Relaxed structures from a DFT study of these cases:
- the reaction Cu* + 2 Cl* → Cu vacancy + CuCl2(g) at a top Cu atom (originally bonded to 4 Cl) on CuCl2(001)
- the reaction Cu* + 2 Cl* + THF(g) → Cu vacancy + CuCl2(THF)(g) at a top Cu atom (originally bonded to 4 Cl) on CuCl2(001)
- the etch reaction CuCl2(s) + THF(g) → CuCl2(THF)(g) of bulk CuCl2 (C2/m)
- a top Cu atom (originally bonded to 4 Cl) carrying 1 THF on CuCl2(001)

They can include metastable forms and reference structures, such as a clean host or a free molecule. Learned potentials proposed many of the starting structures, and made any amorphous part.

A slab (C4Cl60Cu30H8O, net moment 6 μB), relaxed in r2SCAN+rVV10 with the first 30 atoms held:
103
Lattice="13.0369 0 0 -2.5868 12.7777 0 0 0 27.5" pbc="T T F"
Cl 9.778 0.508 6
Cl 6.129 1.36 6
Cl 2.48 2.212 6.001
Cl 11.868 3.064 6
Cl 8.219 3.916 6
Cl 4.57 4.767 6.001
Cl 0.921 5.619 6
Cl 10.309 6.471 6
Cl 6.66 7.323 6.001
Cl 3.011 8.175 6
Cl -0.638 9.027 6
Cl 8.75 9.879 6
Cl 5.101 10.73 6
Cl 1.452 11.582 6
Cl -2.197 12.434 6.001
Cu 4.473 0.582 7.36
Cu 0.824 1.434 7.36
Cu 10.212 2.286 7.36
Cu 6.563 3.138 7.36
Cu 2.914 3.989 7.36
Cu -0.735 4.841 7.36
Cu 8.653 5.693 7.36
Cu 5.004 6.545 7.36
Cu 1.355 7.397 7.36
Cu 10.743 8.249 7.36
Cu 7.094 9.1 7.36
Cu 3.445 9.952 7.36
Cu -0.204 10.804 7.36
Cu 9.184 11.656 7.36
Cu 5.535 12.508 7.36
Cl 12.207 0.649 8.723
Cl 8.561 1.497 8.721
Cl 4.908 2.357 8.712
Cl 1.257 3.21 8.717
Cl 10.652 4.063 8.718
Cl 7.007 4.91 8.713
Cl 3.344 5.768 8.712
Cl -0.302 6.62 8.717
Cl 9.083 7.472 8.719
Cl 5.446 8.312 8.725
Cl 1.789 9.177 8.716
Cl -1.856 10.029 8.721
Cl 7.541 10.871 8.731
Cl 3.885 11.728 8.72
Cl 0.227 12.583 8.716
Cl 4.89 0.197 11.69
Cl 1.24 1.051 11.733
Cl 10.673 1.934 11.744
Cl 7.059 2.678 11.664
Cl 3.367 3.597 11.68
Cl -0.293 4.508 11.706
Cl 9.065 5.397 11.701
Cl 5.569 5.969 11.663
Cl 1.832 7.063 11.702
Cl 11.152 7.935 11.729
Cl 3.885 9.664 11.742
Cl 0.19 10.467 11.729
Cl 6.029 12.138 11.803
Cl 9.529 11.242 11.918
Cl 7.304 8.695 12.459
Cu 7.24 4.655 12.839
Cu 5.343 1.991 13.005
Cu 1.731 2.867 13.049
Cu 3.851 5.451 12.975
Cu 12.654 0.337 13.142
Cu 8.948 1.227 13.065
Cu 11.117 3.72 13.085
Cu 0.211 6.253 13.085
Cu 9.585 7.106 13.113
Cu 2.341 8.782 13.127
Cu -1.415 9.674 13.124
Cu 4.297 11.417 13.096
Cu 0.67 12.213 13.086
Cu 7.867 10.682 13.39
Cl 7.294 0.456 14.433
Cl 3.7 1.234 14.412
Cl 9.453 2.969 14.441
Cl 5.805 3.754 14.365
Cl 2.18 4.68 14.366
Cl 11.555 5.498 14.437
Cl 4.22 7.231 14.352
Cl 0.631 8.036 14.438
Cl 0.097 2.148 14.451
Cl 7.966 6.206 14.529
Cu 6.526 8.021 14.545
Cl 2.65 10.626 14.461
Cl -0.957 11.445 14.486
Cl 10.079 8.793 14.578
Cl 8.488 12.461 14.623
Cl 6.245 10.23 14.948
H 5.728 5.756 16.259
O 6.358 7.722 16.538
H 8.405 8.043 16.777
C 5.877 6.447 17.085
C 7.483 8.206 17.341
H 7.33 9.274 17.489
H 7.74 5.486 17.568
H 4.914 6.657 17.554
C 6.938 6.024 18.078
C 7.443 7.368 18.603
H 6.531 5.382 18.858
H 8.424 7.306 19.073
H 6.737 7.79 19.321

A slab (C4Cl60Cu30H8O, net moment 4 μB), relaxed in r2SCAN+rVV10 with the first 30 atoms held:
103
Lattice="13.0369 0 0 -2.5868 12.7777 0 0 0 27.5" pbc="T T F"
Cl 9.778 0.508 6
Cl 6.129 1.36 6
Cl 2.48 2.212 6.001
Cl 11.868 3.064 6
Cl 8.219 3.916 6
Cl 4.57 4.767 6.001
Cl 0.921 5.619 6
Cl 10.309 6.471 6
Cl 6.66 7.323 6.001
Cl 3.011 8.175 6
Cl -0.638 9.027 6
Cl 8.75 9.879 6
Cl 5.101 10.73 6
Cl 1.452 11.582 6
Cl -2.197 12.434 6.001
Cu 4.473 0.582 7.36
Cu 0.824 1.434 7.36
Cu 10.212 2.286 7.36
Cu 6.563 3.138 7.36
Cu 2.914 3.989 7.36
Cu -0.735 4.841 7.36
Cu 8.653 5.693 7.36
Cu 5.004 6.545 7.36
Cu 1.355 7.397 7.36
Cu 10.743 8.249 7.36
Cu 7.094 9.1 7.36
Cu 3.445 9.952 7.36
Cu -0.204 10.804 7.36
Cu 9.184 11.656 7.36
Cu 5.535 12.508 7.36
Cl 12.203 0.66 8.715
Cl 8.55 1.507 8.717
Cl 4.907 2.36 8.72
Cl 1.266 3.208 8.723
Cl 10.651 4.068 8.719
Cl 6.993 4.909 8.721
Cl 3.358 5.762 8.73
Cl -0.292 6.612 8.72
Cl 9.094 7.467 8.711
Cl 5.445 8.307 8.728
Cl 1.79 9.17 8.719
Cl -1.861 10.026 8.715
Cl 7.527 10.886 8.711
Cl 3.881 11.727 8.718
Cl 0.233 12.581 8.714
Cl 7.801 8.698 11.635
Cl 4.915 0.298 11.743
Cl 1.307 1.129 11.73
Cl 10.649 1.955 11.707
Cl 6.978 2.834 11.75
Cl -0.276 4.495 11.738
Cl 9.047 5.385 11.712
Cl 11.314 7.881 11.67
Cl 3.837 9.61 11.733
Cl 0.28 10.507 11.698
Cl 9.689 11.325 11.671
Cl 5.987 12.15 11.696
Cl 1.829 7.026 11.798
Cl 3.405 3.758 11.902
Cl 5.463 6.447 12.444
Cu 9.399 7.327 12.843
Cu 12.652 0.298 13.039
Cu -1.389 9.704 13.015
Cu 7.982 10.47 12.967
Cu 9.044 1.107 13.086
Cu 5.369 2.033 13.137
Cu 1.683 2.859 13.136
Cu 11.1 3.719 13.079
Cu 7.484 4.539 13.138
Cu 0.055 6.324 13.054
Cu 2.203 8.872 13.089
Cu 4.402 11.298 13.12
Cu 0.688 12.265 13.083
Cu 3.615 5.503 13.355
Cl 6.312 9.75 14.334
Cl 7.395 0.34 14.445
Cl 0.003 2.037 14.447
Cl 9.447 2.915 14.437
Cl 11.502 5.489 14.44
Cl 0.495 8.106 14.425
Cl 9.991 8.912 14.36
Cl -0.971 11.471 14.416
Cl 8.389 12.267 14.359
Cl 3.722 1.228 14.494
Cl 8.023 6.31 14.541
Cu 5.936 7.341 14.533
Cl 2.672 10.617 14.474
Cl 5.911 3.718 14.588
Cl 2.005 4.543 14.607
Cl 3.715 7.184 14.919
O 6.196 7.546 16.525
H 4.828 9.122 16.573
H 5.297 5.692 16.854
H 7.049 5.787 17.182
C 6.096 6.3 17.288
C 5.511 8.622 17.257
H 6.289 9.321 17.564
H 3.84 7.582 18.128
C 4.83 7.934 18.423
C 5.755 6.748 18.692
H 6.656 7.07 19.22
H 5.281 5.952 19.265
H 4.722 8.601 19.278

A slab (C4Cl60Cu30H8O, net moment 6 μB), relaxed in r2SCAN+rVV10 with the first 30 atoms held:
103
Lattice="13.0369 0 0 -2.5868 12.7777 0 0 0 27.5" pbc="T T F"
Cl 9.778 0.508 6
Cl 6.129 1.36 6
Cl 2.48 2.212 6.001
Cl 11.868 3.064 6
Cl 8.219 3.916 6
Cl 4.57 4.767 6.001
Cl 0.921 5.619 6
Cl 10.309 6.471 6
Cl 6.66 7.323 6.001
Cl 3.011 8.175 6
Cl -0.638 9.027 6
Cl 8.75 9.879 6
Cl 5.101 10.73 6
Cl 1.452 11.582 6
Cl -2.197 12.434 6.001
Cu 4.473 0.582 7.36
Cu 0.824 1.434 7.36
Cu 10.212 2.286 7.36
Cu 6.563 3.138 7.36
Cu 2.914 3.989 7.36
Cu -0.735 4.841 7.36
Cu 8.653 5.693 7.36
Cu 5.004 6.545 7.36
Cu 1.355 7.397 7.36
Cu 10.743 8.249 7.36
Cu 7.094 9.1 7.36
Cu 3.445 9.952 7.36
Cu -0.204 10.804 7.36
Cu 9.184 11.656 7.36
Cu 5.535 12.508 7.36
Cl 12.208 0.649 8.724
Cl 8.563 1.496 8.723
Cl 4.909 2.359 8.716
Cl 1.255 3.21 8.715
Cl 10.65 4.065 8.719
Cl 7.008 4.903 8.714
Cl 3.342 5.77 8.71
Cl -0.305 6.622 8.716
Cl 9.088 7.478 8.72
Cl 5.446 8.311 8.726
Cl 1.788 9.178 8.713
Cl -1.86 10.026 8.721
Cl 7.539 10.873 8.73
Cl 3.884 11.731 8.719
Cl 0.232 12.581 8.716
Cl 3.364 3.563 11.642
Cl 5.59 5.924 11.613
Cl 4.903 0.209 11.721
Cl 1.235 1.03 11.731
Cl 7.076 2.68 11.705
Cl -0.307 4.503 11.697
Cl 9.065 5.417 11.738
Cl 1.789 7.08 11.659
Cl 3.856 9.699 11.711
Cl 0.194 10.475 11.744
Cl 10.672 1.928 11.757
Cl 11.137 7.948 11.755
Cl 6.043 12.123 11.834
Cl 9.511 11.224 11.955
Cl 7.246 8.683 12.561
Cu 7.254 4.675 12.885
Cu 3.848 5.422 12.894
Cu 5.361 2.003 13.038
Cu 1.726 2.859 13.023
Cu 8.959 1.213 13.091
Cu 11.112 3.719 13.091
Cu 0.196 6.26 13.064
Cu 2.309 8.801 13.082
Cu -1.421 9.694 13.141
Cu 4.296 11.423 13.097
Cu 0.662 12.23 13.095
Cu 12.648 0.336 13.15
Cu 9.573 7.13 13.152
Cu 7.905 10.643 13.491
Cl 4.187 7.239 14.209
Cl 2.189 4.684 14.32
Cl 3.708 1.245 14.426
Cl 0.108 2.155 14.445
Cl 5.793 3.784 14.388
Cl 11.565 5.497 14.437
Cl 0.64 8.03 14.432
Cl 7.31 0.432 14.464
Cl 9.455 2.967 14.455
Cl 2.684 10.595 14.479
Cl -0.943 11.456 14.509
Cl 7.984 6.234 14.588
Cu 6.428 7.976 14.637
Cl 10.088 8.814 14.603
Cl 8.505 12.48 14.652
Cl 6.376 10.205 15.117
H 4.449 8.96 16.431
H 4.282 5.397 16.468
O 6.008 7.606 16.6
H 6.681 5.649 16.651
H 2.952 7.234 17.032
C 4.85 8.288 17.184
C 6.062 6.306 17.253
C 4.618 5.873 17.389
C 3.867 7.196 17.621
H 5.231 8.875 18.023
H 4.489 5.165 18.207
H 6.542 6.467 18.224
H 3.604 7.328 18.671

A molecule (C4Cl2CuH8O, net moment 1 μB), relaxed in r2SCAN+rVV10:
16
C4Cl2CuH8O
Cu -2.061 -1.185 -1.225
Cl -1.234 -2.057 -2.951
Cl -3.657 -0.884 0.112
O -0.621 -0.136 -0.484
C -0.71 0.493 0.834
C 0.652 1.125 1.013
C 1.572 0.089 0.366
C 0.785 -0.347 -0.856
H -1.548 1.183 0.796
H -0.913 -0.283 1.574
H 0.704 2.075 0.479
H 0.882 1.303 2.063
H 2.547 0.492 0.095
H 1.725 -0.754 1.042
H 0.97 0.278 -1.73
H 0.907 -1.391 -1.129

A molecule (C4Cl2CuH8O, net moment 1 μB), relaxed in r2SCAN+rVV10:
16
C4Cl2CuH8O
Cu -1.934 -1.807 0.225
Cl -0.751 -3.126 -0.932
Cl -3.677 -1.37 1.287
O -0.733 -0.265 0.268
C 0.561 -0.46 0.906
C 1.287 0.849 0.635
C 0.655 1.375 -0.679
C -0.438 0.364 -1.012
H 0.362 -0.668 1.956
H 1.045 -1.319 0.437
H 1.119 1.554 1.446
H 2.36 0.686 0.544
H 0.234 2.367 -0.528
H 1.38 1.436 -1.489
H -1.371 0.797 -1.366
H -0.098 -0.413 -1.699
